Relaxed surfaces of Ta2TcW (Fm-3m)

Miller indices refer to the conventional cell with roughly a = 6.4 Å. A slab's termination, or an adsorbate's site, needn't be the most stable one. Unless it was free, the lattice is the bulk crystal's, which may come from another functional.

A (110) slab (14 Ta, 7 Tc and 7 W atoms), relaxed in r2SCAN:
28
Lattice="4.5243 0 0 0 6.3984 0 0 0 28.473" pbc="T T F"
Ta 2.262 1.598 7.521
W 0 3.199 7.471
Ta 2.262 4.8 7.521
Tc 0 0 7.557
W 2.262 0 9.711
Ta 0 1.606 9.716
Tc 2.262 3.199 9.696
Ta 0 4.792 9.716
Tc 0 0 11.97
Ta 2.262 1.597 11.986
W 0 3.199 11.969
Ta 2.262 4.802 11.986
W 2.262 0 14.237
Ta 0 1.602 14.237
Tc 2.262 3.199 14.237
Ta 0 4.796 14.237
Tc 0 0 16.503
Ta 2.262 1.597 16.487
W 0 3.199 16.504
Ta 2.262 4.802 16.487
W 2.262 0 18.762
Ta 0 1.606 18.758
Tc 2.262 3.199 18.777
Ta 0 4.792 18.758
Tc 0 0 20.916
Ta 2.262 1.598 20.952
W 0 3.199 21.002
Ta 2.262 4.8 20.952

A (111) slab (8 Ta, 4 Tc and 4 W atoms), relaxed in r2SCAN with the first 6 atoms held:
16
Lattice="4.5243 0 0 -2.2622 3.9182 0 0 0 28.7529" pbc="T T F"
W 2.262 1.306 12.068
Ta 0 0 12.991
Tc 0 2.612 13.915
Ta 2.262 1.306 14.838
W 0 0 15.762
Ta 0 2.612 16.685
Ta 0 0 7.676
W 0 2.612 8.426
Ta 2.262 1.306 9.265
Tc 0 0 10.211
Ta 0 2.612 11.136
Tc 2.262 1.306 17.653
Ta 0 0 18.516
W 0 2.612 19.564
Ta 2.262 1.306 20.332
Tc 0 0 20.992

A (331) slab (28 Ta, 14 Tc and 14 W atoms), relaxed in r2SCAN:
56
Lattice="4.5243 0 0 0 19.7212 0 0 0 25.1752" pbc="T T F"
Tc 0 19.533 7.71
Ta 2.262 18.079 7.941
Ta 0 8.188 8.047
W 0 16.543 8.245
W 2.262 6.706 8.282
Ta 0 5.16 8.639
Ta 2.262 15.007 8.627
Tc 2.262 3.625 9.004
Tc 0 13.489 9.049
Ta 0 2.082 9.267
Ta 2.262 11.974 9.328
W 2.262 0.53 9.573
W 0 10.397 9.648
Ta 2.262 8.857 9.988
Ta 0 18.67 10.033
Tc 0 7.268 10.392
Tc 2.262 17.117 10.381
Ta 2.262 5.724 10.755
Ta 0 15.571 10.768
W 0 4.151 11.109
W 2.262 14.019 11.145
Ta 2.262 2.592 11.447
Ta 0 12.448 11.495
Tc 0 1.051 11.814
Tc 2.262 10.927 11.839
Ta 0 9.353 12.195
Ta 2.262 19.212 12.184
W 2.262 7.785 12.588
W 0 17.645 12.588
Ta 0 6.216 12.98
Ta 2.262 16.079 12.991
Tc 2.262 4.642 13.336
Tc 0 14.518 13.361
Ta 0 3.121 13.68
Ta 2.262 12.978 13.728
W 2.262 1.55 14.031
W 0 11.418 14.066
Ta 2.262 9.845 14.421
Ta 0 19.719 14.408
Tc 0 8.301 14.784
Tc 2.262 18.173 14.794
Ta 0 16.621 15.142
Ta 2.262 6.712 15.187
W 0 5.173 15.527
W 2.262 15.04 15.602
Ta 2.262 3.595 15.847
Ta 0 13.488 15.908
Tc 0 2.08 16.127
Tc 2.262 11.944 16.171
Ta 2.262 0.562 16.548
Ta 0 10.409 16.537
W 2.262 8.863 16.893
W 0 18.748 16.93
Ta 0 7.381 17.128
Ta 2.262 17.211 17.235
Tc 0 15.757 17.466

A (211) slab (16 Ta, 8 Tc and 8 W atoms), relaxed in r2SCAN:
32
Lattice="4.5243 0 0 0 11.0823 0 0 0 24.0425" pbc="T T F"
W 0 1.915 7.572
Ta 0 4.681 7.628
Ta 0 10.286 7.608
Tc 0 7.416 7.662
Ta 2.262 6.464 8.745
W 2.262 9.256 8.726
Ta 2.262 0.947 8.753
Tc 2.262 3.719 8.764
Ta 0 2.738 10.069
W 0 5.518 10.065
Ta 0 8.313 10.055
Tc 0 11.07 10.051
Tc 2.262 7.387 11.341
Ta 2.262 10.151 11.345
W 2.262 1.836 11.36
Ta 2.262 4.608 11.367
Ta 0 0.931 12.698
Tc 0 3.696 12.701
Ta 0 6.474 12.675
W 0 9.246 12.682
Tc 2.262 0.013 13.991
Ta 2.262 2.769 13.987
W 2.262 5.565 13.978
Ta 2.262 8.345 13.973
W 0 1.827 15.316
Ta 0 4.618 15.297
Tc 0 7.363 15.278
Ta 0 10.136 15.29
Ta 2.262 0.797 16.435
Tc 2.262 3.666 16.381
Ta 2.262 6.401 16.414
W 2.262 9.167 16.471
